Relaxed crystal structures

CaBeF4 (P21/c), relaxed in r2SCAN:
{"group": "P2_1/n", "cell": {"a": 6.537, "b": 6.757, "c": 6.304, "beta": 104.27}, "sites": [["Ca", "4e", 0.2774, 0.1532, 0.0936], ["Be", "4e", 0.3021, 0.1614, 0.614], ["F", "4e", 0.2535, 0.0016, 0.4324], ["F", "4e", 0.3882, 0.341, 0.5087], ["F", "4e", 0.4774, 0.1031, 0.8173], ["F", "4e", 0.1167, 0.2106, 0.7152]]}
